Relaxed structures: P-3m1 MgCl2(0001) on P21/m ZrSe3(001)

11 cells of MgCl2(0001) on 6 of ZrSe3(001), with [5-4-10] along [1-20]; the film is strained by +1.9% and −3.6% in the plane and +0.7% along its normal. The learned potential PET-MAD placed the film on the substrate, for up to three pairs of terminations. DFT then relaxed up to 6 Å on each side of the interface, with the rest of the substrate held and the rest of the film rigid, and the same atoms of each slab alone.

The interface (88 Cl, 44 Mg, 108 Se and 36 Zr atoms), relaxed in r2SCAN+rVV10:
276
Lattice="7.522 5.4177 0 -7.522 10.8353 0 0 0 64" pbc="T T F"
Se 0.933 2.155 7.54
Se -2.819 5.233 7.515
Se 0.942 5.232 7.515
Se 4.703 5.233 7.515
Se -2.828 7.573 7.54
Se 0.933 7.573 7.54
Se 4.694 7.573 7.54
Se -6.58 10.65 7.515
Se -2.819 10.65 7.515
Se 0.942 10.65 7.515
Se -2.828 12.99 7.54
Se 0.933 12.99 7.54
Zr -0.943 6.396 9.16
Zr 2.818 6.396 9.16
Zr 6.579 6.396 9.16
Zr -4.704 11.813 9.16
Zr -0.943 11.813 9.16
Zr 2.818 11.813 9.16
Se -0.94 3.69 10.147
Se 2.821 3.69 10.147
Se -4.701 9.107 10.147
Se -0.94 9.107 10.147
Se 2.821 9.107 10.147
Se -0.94 14.525 10.147
Se 0.939 0.977 11.142
Se -2.822 6.395 11.142
Se 0.939 6.395 11.142
Se 4.7 6.395 11.142
Se -2.822 11.813 11.142
Se 0.939 11.813 11.142
Zr 0.94 3.688 12.129
Zr 4.701 3.689 12.129
Zr -2.821 9.106 12.129
Zr 0.94 9.106 12.129
Zr 4.701 9.106 12.129
Zr 0.94 14.524 12.129
Se -0.94 2.49 13.733
Se 2.821 2.49 13.733
Se -4.701 7.907 13.733
Se -0.94 7.907 13.733
Se 2.821 7.908 13.733
Se -0.94 13.325 13.733
Se -0.94 4.844 13.79
Se 2.821 4.844 13.79
Se 6.582 4.844 13.79
Se -4.701 10.261 13.79
Se -0.94 10.261 13.79
Se 2.821 10.261 13.79
Se 0.94 1.056 16.97
Se 0.94 3.41 17.027
Se 4.701 3.41 17.027
Se -2.821 6.474 16.97
Se 0.94 6.474 16.97
Se 4.701 6.474 16.97
Se -2.821 8.828 17.027
Se 0.94 8.828 17.027
Se 4.701 8.828 17.027
Se -2.821 11.892 16.97
Se 0.94 11.892 16.97
Se 0.94 14.245 17.027
Zr -0.94 2.211 18.631
Zr 2.821 2.211 18.631
Zr -4.701 7.629 18.631
Zr -0.94 7.629 18.631
Zr 2.821 7.629 18.631
Zr -0.94 13.047 18.631
Se -0.94 4.924 19.604
Se 2.821 4.924 19.604
Se 6.582 4.924 19.604
Se -4.701 10.342 19.604
Se -0.94 10.342 19.604
Se 2.821 10.342 19.604
Se 0.94 2.209 20.62
Se -2.821 7.627 20.62
Se 0.94 7.627 20.62
Se 4.701 7.627 20.62
Se -2.821 13.045 20.62
Se 0.94 13.045 20.62
Zr -2.821 4.922 21.593
Zr 0.94 4.922 21.593
Zr 4.701 4.922 21.593
Zr -6.582 10.34 21.593
Zr -2.821 10.34 21.593
Zr 0.94 10.34 21.593
Se -0.94 3.724 23.197
Se 2.821 3.724 23.197
Se -4.701 9.141 23.197
Se -0.94 9.141 23.197
Se 2.821 9.141 23.197
Se -0.94 14.559 23.197
Se -0.94 6.078 23.254
Se 2.821 6.078 23.254
Se 6.582 6.078 23.254
Se -4.701 11.495 23.254
Se -0.94 11.495 23.254
Se 2.821 11.495 23.254
Se 0.94 2.29 26.434
Se -2.821 7.708 26.434
Se 0.94 7.708 26.434
Se 4.701 7.708 26.434
Se -2.821 13.125 26.434
Se 0.94 13.125 26.434
Se -2.821 4.644 26.491
Se 0.94 4.644 26.491
Se 4.701 4.644 26.491
Se -6.582 10.062 26.491
Se -2.821 10.062 26.491
Se 0.94 10.062 26.491
Zr -0.94 3.445 28.096
Zr 2.821 3.445 28.096
Zr -4.701 8.863 28.096
Zr -0.94 8.863 28.096
Zr 2.821 8.863 28.096
Zr -0.94 14.281 28.096
Se -0.945 6.156 29.064
Se 2.817 6.156 29.06
Se 6.586 6.158 29.063
Se -4.698 11.574 29.069
Se -0.939 11.573 29.068
Se 2.822 11.574 29.067
Se 0.939 3.444 30.084
Se 4.7 3.444 30.081
Se -2.82 8.862 30.084
Se 0.939 8.861 30.081
Se 4.703 8.862 30.082
Se 0.944 14.279 30.082
Zr 0.934 6.153 31.046
Zr 4.699 6.158 31.042
Zr 0.943 0.742 31.053
Zr -2.822 6.149 31.055
Zr -2.816 11.573 31.057
Zr 0.944 11.568 31.054
Se 6.583 4.963 32.64
Se -0.949 1.894 32.705
Se -0.937 4.98 32.694
Se 2.824 4.981 32.664
Se -4.691 7.32 32.692
Se -0.948 7.329 32.68
Se 2.803 7.329 32.666
Se -4.702 10.396 32.685
Se -0.943 10.399 32.695
Se 2.821 10.389 32.685
Se -4.693 12.746 32.695
Se -0.922 12.749 32.676
Cl -3.206 5.672 36.12
Cl 0.226 6.647 36.144
Cl -2.549 9.128 36.112
Cl 0.884 10.106 36.112
Cl 1.54 13.573 36.132
Cl -0.469 3.213 36.188
Cl 2.94 4.194 36.207
Cl 6.341 5.195 36.205
Cl 3.643 7.638 36.175
Cl -5.294 11.6 36.189
Cl -1.882 12.583 36.167
Mg -2.518 3.723 37.542
Mg -1.838 7.168 37.494
Mg 1.584 8.153 37.518
Mg -4.585 9.624 37.521
Mg -1.163 10.609 37.502
Mg 2.26 11.6 37.489
Mg 0.204 1.255 37.587
Mg 0.897 4.703 37.569
Mg 4.311 5.687 37.589
Mg -3.902 13.07 37.581
Mg -0.483 14.056 37.552
Cl -1.156 5.224 38.92
Cl 2.264 6.206 38.944
Cl -3.883 7.659 38.883
Cl -0.467 8.653 38.886
Cl 2.949 9.652 38.898
Cl -6.614 10.112 38.94
Cl -3.194 11.09 38.92
Cl 0.224 12.082 38.898
Cl 1.584 2.743 38.967
Cl 5.01 3.716 38.961
Cl 5.686 7.188 38.959
Cl -0.407 3.284 42.02
Cl 3.012 4.269 42.02
Cl 6.432 5.254 42.02
Cl -3.142 5.747 42.02
Cl 0.277 6.732 42.02
Cl 3.696 7.717 42.02
Cl -2.458 9.194 42.02
Cl 0.961 10.179 42.02
Cl -5.193 11.657 42.02
Cl -1.774 12.642 42.02
Cl 1.645 13.627 42.02
Mg 0.285 1.32 43.399
Mg -2.45 3.783 43.399
Mg 0.969 4.768 43.399
Mg 4.388 5.753 43.399
Mg -1.767 7.231 43.399
Mg 1.653 8.216 43.399
Mg -4.502 9.693 43.399
Mg -1.083 10.678 43.399
Mg 2.336 11.663 43.399
Mg -3.818 13.141 43.399
Mg -0.399 14.126 43.399
Cl 1.661 2.805 44.777
Cl 5.08 3.791 44.777
Cl -1.074 5.268 44.777
Cl 2.345 6.253 44.777
Cl 5.764 7.238 44.777
Cl -3.809 7.731 44.777
Cl -0.39 8.716 44.777
Cl 3.029 9.701 44.777
Cl -6.545 10.193 44.777
Cl -3.126 11.178 44.777
Cl 0.293 12.163 44.777
Cl -0.407 3.284 47.906
Cl 3.012 4.269 47.906
Cl 6.432 5.254 47.906
Cl -3.142 5.747 47.906
Cl 0.277 6.732 47.906
Cl 3.696 7.717 47.906
Cl -2.458 9.194 47.906
Cl 0.961 10.179 47.906
Cl -5.193 11.657 47.906
Cl -1.774 12.642 47.906
Cl 1.645 13.627 47.906
Mg 0.285 1.32 49.285
Mg -2.45 3.783 49.285
Mg 0.969 4.768 49.285
Mg 4.388 5.753 49.285
Mg -1.767 7.231 49.285
Mg 1.653 8.216 49.285
Mg -4.502 9.693 49.285
Mg -1.083 10.678 49.285
Mg 2.336 11.663 49.285
Mg -3.818 13.141 49.285
Mg -0.399 14.126 49.285
Cl 1.661 2.805 50.663
Cl 5.08 3.791 50.663
Cl -1.074 5.268 50.663
Cl 2.345 6.253 50.663
Cl 5.764 7.238 50.663
Cl -3.809 7.731 50.663
Cl -0.39 8.716 50.663
Cl 3.029 9.701 50.663
Cl -6.545 10.193 50.663
Cl -3.126 11.178 50.663
Cl 0.293 12.163 50.663
Cl -0.33 3.34 53.739
Cl 3.089 4.325 53.739
Cl 6.508 5.311 53.739
Cl -3.065 5.803 53.739
Cl 0.354 6.788 53.739
Cl 3.773 7.773 53.739
Cl -2.381 9.251 53.739
Cl 1.038 10.236 53.739
Cl -5.117 11.713 53.739
Cl -1.697 12.698 53.739
Cl 1.722 13.683 53.739
Mg 0.366 1.378 55.116
Mg -2.369 3.841 55.116
Mg 1.05 4.826 55.116
Mg 4.469 5.811 55.116
Mg -1.685 7.288 55.116
Mg 1.734 8.273 55.116
Mg -4.42 9.751 55.116
Mg -1.001 10.736 55.116
Mg 2.418 11.721 55.116
Mg -3.736 13.198 55.116
Mg -0.317 14.184 55.116
Cl 1.744 2.867 56.501
Cl 5.163 3.852 56.501
Cl -0.992 5.33 56.501
Cl 2.428 6.315 56.501
Cl 5.847 7.3 56.501
Cl -3.727 7.792 56.501
Cl -0.308 8.777 56.501
Cl 3.111 9.762 56.501
Cl -6.462 10.255 56.501
Cl -3.043 11.24 56.501
Cl 0.376 12.225 56.501

The strained slab of P-3m1 MgCl2(0001) alone (88 Cl and 44 Mg atoms), relaxed in r2SCAN+rVV10:
132
Lattice="7.522 5.4177 0 -7.522 10.8353 0 0 0 33.6" pbc="T T F"
Cl -0.499 3.21 6.635
Cl 2.919 4.195 6.634
Cl 6.339 5.181 6.635
Cl -3.235 5.67 6.638
Cl 0.183 6.657 6.636
Cl 3.604 7.643 6.636
Cl -2.551 9.119 6.636
Cl 0.868 10.105 6.636
Cl -5.287 11.582 6.634
Cl -1.868 12.568 6.635
Cl 1.552 13.551 6.636
Mg 0.195 1.252 8.021
Mg -2.543 3.712 8.027
Mg 0.878 4.7 8.022
Mg 4.298 5.683 8.023
Mg -1.858 7.16 8.024
Mg 1.561 8.146 8.023
Mg -4.593 9.624 8.023
Mg -1.174 10.608 8.023
Mg 2.245 11.594 8.024
Mg -3.909 13.072 8.02
Mg -0.49 14.057 8.022
Cl 1.575 2.738 9.399
Cl 4.993 3.723 9.399
Cl -1.16 5.198 9.401
Cl 2.259 6.185 9.4
Cl 5.679 7.17 9.4
Cl -3.897 7.662 9.401
Cl -0.476 8.647 9.402
Cl 2.941 9.632 9.402
Cl -6.632 10.125 9.4
Cl -3.212 11.11 9.399
Cl 0.206 12.095 9.4
Cl -0.404 3.285 12.485
Cl 3.015 4.271 12.485
Cl 6.434 5.255 12.485
Cl -3.14 5.748 12.485
Cl 0.28 6.733 12.485
Cl 3.699 7.718 12.485
Cl -2.456 9.196 12.485
Cl 0.964 10.181 12.485
Cl -5.191 11.658 12.485
Cl -1.772 12.643 12.485
Cl 1.647 13.628 12.485
Mg 0.287 1.322 13.865
Mg -2.448 3.784 13.865
Mg 0.971 4.769 13.865
Mg 4.39 5.755 13.865
Mg -1.764 7.232 13.865
Mg 1.655 8.217 13.865
Mg -4.499 9.695 13.865
Mg -1.08 10.68 13.865
Mg 2.339 11.665 13.865
Mg -3.816 13.142 13.865
Mg -0.396 14.127 13.865
Cl 1.664 2.807 15.242
Cl 5.083 3.792 15.242
Cl -1.072 5.27 15.242
Cl 2.348 6.255 15.242
Cl 5.767 7.24 15.242
Cl -3.807 7.732 15.242
Cl -0.388 8.717 15.242
Cl 3.031 9.702 15.242
Cl -6.542 10.195 15.242
Cl -3.123 11.18 15.242
Cl 0.296 12.165 15.242
Cl -0.404 3.285 18.371
Cl 3.015 4.271 18.371
Cl 6.434 5.255 18.371
Cl -3.14 5.748 18.371
Cl 0.28 6.733 18.371
Cl 3.699 7.718 18.371
Cl -2.456 9.196 18.371
Cl 0.964 10.181 18.371
Cl -5.191 11.658 18.371
Cl -1.772 12.643 18.371
Cl 1.647 13.628 18.371
Mg 0.287 1.322 19.75
Mg -2.448 3.784 19.75
Mg 0.971 4.769 19.75
Mg 4.39 5.755 19.75
Mg -1.764 7.232 19.75
Mg 1.655 8.217 19.75
Mg -4.499 9.695 19.75
Mg -1.08 10.68 19.75
Mg 2.339 11.665 19.75
Mg -3.816 13.142 19.75
Mg -0.396 14.127 19.75
Cl 1.664 2.807 21.128
Cl 5.083 3.792 21.128
Cl -1.072 5.27 21.128
Cl 2.348 6.255 21.128
Cl 5.767 7.24 21.128
Cl -3.807 7.732 21.128
Cl -0.388 8.717 21.128
Cl 3.031 9.702 21.128
Cl -6.542 10.195 21.128
Cl -3.123 11.18 21.128
Cl 0.296 12.165 21.128
Cl -0.327 3.342 24.204
Cl 3.092 4.327 24.204
Cl 6.511 5.312 24.204
Cl -3.063 5.804 24.204
Cl 0.357 6.789 24.204
Cl 3.776 7.774 24.204
Cl -2.379 9.252 24.204
Cl 1.04 10.237 24.204
Cl -5.114 11.715 24.204
Cl -1.695 12.7 24.204
Cl 1.724 13.685 24.204
Mg 0.369 1.379 25.581
Mg -2.366 3.842 25.581
Mg 1.053 4.827 25.581
Mg 4.472 5.812 25.581
Mg -1.682 7.29 25.581
Mg 1.737 8.275 25.581
Mg -4.418 9.752 25.581
Mg -0.999 10.737 25.581
Mg 2.42 11.722 25.581
Mg -3.734 13.2 25.581
Mg -0.315 14.185 25.581
Cl 1.746 2.869 26.966
Cl 5.165 3.854 26.966
Cl -0.989 5.331 26.966
Cl 2.43 6.316 26.966
Cl 5.849 7.301 26.966
Cl -3.724 7.794 26.966
Cl -0.305 8.779 26.966
Cl 3.114 9.764 26.966
Cl -6.46 10.256 26.966
Cl -3.04 11.241 26.966
Cl 0.379 12.226 26.966
